Relaxed structures from a DFT study of one Ga atom on free-standing graphene with a six-atom hole (one ring)

They can include metastable forms and reference structures, such as a clean host or a free molecule. Learned potentials proposed many of the starting structures, and made any amorphous part.

A slab (C66Ga, net moment 1 μB), relaxed in r2SCAN+rVV10:
67
Lattice="14.7285 0 0 -7.3642 12.7552 0 0 0 14" pbc="T T F"
C 3.694 0.717 7.021
C 6.152 0.709 7.023
C 8.594 0.708 7.016
C 11.048 0.724 7.002
C 4.928 1.425 7.019
C 7.374 1.417 7.016
C 9.821 1.421 7.006
C 12.267 1.404 6.994
C 2.55 1.465 7.013
C 2.477 2.831 7.001
C 4.925 2.839 7.007
C 7.376 2.841 7.004
C 9.829 2.834 6.997
C 12.28 2.796 6.989
C 0.014 2.913 6.989
C -1.21 3.529 6.986
C 1.233 3.54 6.992
C 3.705 3.55 6.999
C 6.155 3.55 6.999
C 8.6 3.548 6.994
C 11.059 3.53 6.989
C -1.212 4.956 6.986
C 1.24 4.966 6.989
C 3.699 4.97 6.989
C 6.154 4.964 6.986
C 8.602 4.961 6.983
C 11.061 4.954 6.984
C -2.443 5.664 6.985
C 0.012 5.664 6.988
C 2.472 5.675 6.988
C 4.923 5.677 6.983
C 7.378 5.669 6.979
C 9.837 5.666 6.981
C -2.442 7.079 6.99
C 0.013 7.087 6.994
C 2.472 7.09 6.989
C 4.921 7.092 6.979
C 7.377 7.092 6.974
C 9.836 7.081 6.981
C -3.666 7.787 6.989
C -1.211 7.792 6.997
C 1.237 7.795 6.996
C 3.696 7.802 6.986
C 6.152 7.8 6.975
C 8.603 7.791 6.977
C -3.66 9.207 6.999
C -1.209 9.206 7.009
C 1.235 9.208 7.005
C 3.694 9.225 6.991
C 6.155 9.227 6.978
C 8.596 9.217 6.983
C 7.377 9.846 6.98
C -4.888 9.926 6.997
C -2.44 9.918 7.012
C 0.011 9.915 7.014
C 2.464 9.921 7.003
C 4.914 9.958 6.987
C -4.816 11.292 7.01
C -2.437 11.331 7.022
C 0.009 11.339 7.022
C 2.456 11.335 7.01
C 4.899 11.349 6.993
C -3.671 12.039 7.021
C -1.212 12.047 7.026
C 1.229 12.048 7.018
C 3.682 12.031 7.003
Ga 6.32 12.748 6.99

A slab (C66Ga, net moment 1 μB), relaxed in r2SCAN+rVV10:
67
Lattice="14.7285 0 0 -7.3642 12.7552 0 0 0 14" pbc="T T F"
Ga 13.806 0.529 6.978
C 3.689 0.693 7.007
C 6.136 0.698 6.999
C 8.567 0.708 6.989
C 11.003 0.746 6.98
C 2.536 1.431 7.001
C 4.912 1.412 7.001
C 7.348 1.413 6.994
C 9.778 1.431 6.985
C 12.171 1.468 6.978
C -0.046 2.764 6.978
C 2.437 2.797 6.991
C 4.895 2.826 6.997
C 7.343 2.838 6.995
C 9.786 2.845 6.987
C 12.212 2.841 6.98
C -1.232 3.505 6.979
C 1.17 3.472 6.983
C 3.668 3.528 6.992
C 6.122 3.544 6.996
C 8.561 3.552 6.993
C 11.006 3.559 6.985
C -1.23 4.931 6.983
C 1.204 4.915 6.982
C 3.669 4.951 6.989
C 6.124 4.959 6.996
C 8.57 4.964 6.997
C 11.027 4.97 6.99
C -0.006 5.64 6.982
C 2.441 5.648 6.985
C -2.461 5.653 6.989
C 4.894 5.669 6.993
C 7.348 5.668 6.999
C 9.806 5.673 6.997
C -2.451 7.067 6.995
C 0.006 7.069 6.986
C 2.458 7.075 6.984
C 4.903 7.088 6.992
C 7.357 7.091 7.002
C 9.82 7.08 7.004
C -3.675 7.776 7.003
C -1.216 7.778 6.992
C 1.229 7.785 6.985
C 3.686 7.804 6.987
C 6.135 7.801 6.998
C 8.589 7.783 7.008
C -3.661 9.195 7.01
C -1.209 9.193 6.996
C 1.238 9.203 6.986
C 3.702 9.241 6.986
C 6.153 9.233 6.999
C 8.6 9.201 7.014
C 7.385 9.831 7.011
C -4.891 9.908 7.018
C -2.439 9.903 7.005
C 0.013 9.906 6.991
C 2.47 9.927 6.984
C 4.935 9.993 6.988
C -4.818 11.277 7.022
C -2.436 11.315 7.007
C 0.012 11.331 6.993
C 2.472 11.342 6.983
C 4.94 11.4 6.981
C -3.669 12.024 7.014
C -1.214 12.036 7
C 1.231 12.047 6.988
C 3.706 12.057 6.98

A slab (C66), relaxed in r2SCAN+rVV10:
66
Lattice="14.7285 0 0 -7.3642 12.7552 0 0 0 14" pbc="T T F"
C 3.66 0.706 6.979
C 6.119 0.7 6.991
C 8.564 0.701 7.01
C 11.023 0.707 7.025
C 4.894 1.415 6.985
C 7.341 1.409 7.001
C 9.789 1.416 7.019
C 2.509 1.454 6.985
C 12.173 1.455 7.03
C 2.437 2.824 6.994
C 4.889 2.828 6.991
C 7.341 2.831 7.001
C 9.793 2.829 7.017
C 12.246 2.825 7.026
C -0.023 2.916 7.016
C -1.246 3.539 7.021
C 1.2 3.538 7.006
C 3.668 3.539 6.994
C 6.119 3.538 6.995
C 8.563 3.539 7.007
C 11.015 3.539 7.02
C -1.249 4.961 7.015
C 1.203 4.962 7.006
C 3.661 4.957 6.997
C 6.117 4.951 6.995
C 8.565 4.951 7.002
C 11.021 4.958 7.012
C -2.481 5.665 7.01
C -0.023 5.664 7.009
C 2.435 5.665 7.002
C 4.886 5.662 6.996
C 7.341 5.656 6.996
C 9.797 5.662 7.002
C -2.478 7.078 7
C -0.022 7.084 7.005
C 2.433 7.078 7.003
C 4.884 7.075 6.997
C 7.341 7.076 6.991
C 9.799 7.075 6.992
C -3.703 7.783 6.991
C -1.247 7.789 7
C 1.202 7.789 7.004
C 3.658 7.783 7.001
C 6.116 7.779 6.993
C 8.567 7.779 6.986
C -3.696 9.201 6.981
C -1.245 9.201 6.994
C 1.2 9.202 7.004
C 3.651 9.202 7.005
C 6.119 9.202 6.993
C 8.565 9.201 6.979
C 7.342 9.824 6.984
C -4.927 9.915 6.974
C -2.475 9.912 6.984
C -0.022 9.909 6.999
C 2.43 9.912 7.008
C 4.882 9.916 7.004
C -4.855 11.286 6.97
C -2.47 11.324 6.981
C -0.022 11.331 6.999
C 2.425 11.325 7.013
C 4.809 11.286 7.014
C -3.704 12.034 6.974
C -1.245 12.04 6.989
C 1.2 12.04 7.008
C 3.659 12.034 7.019
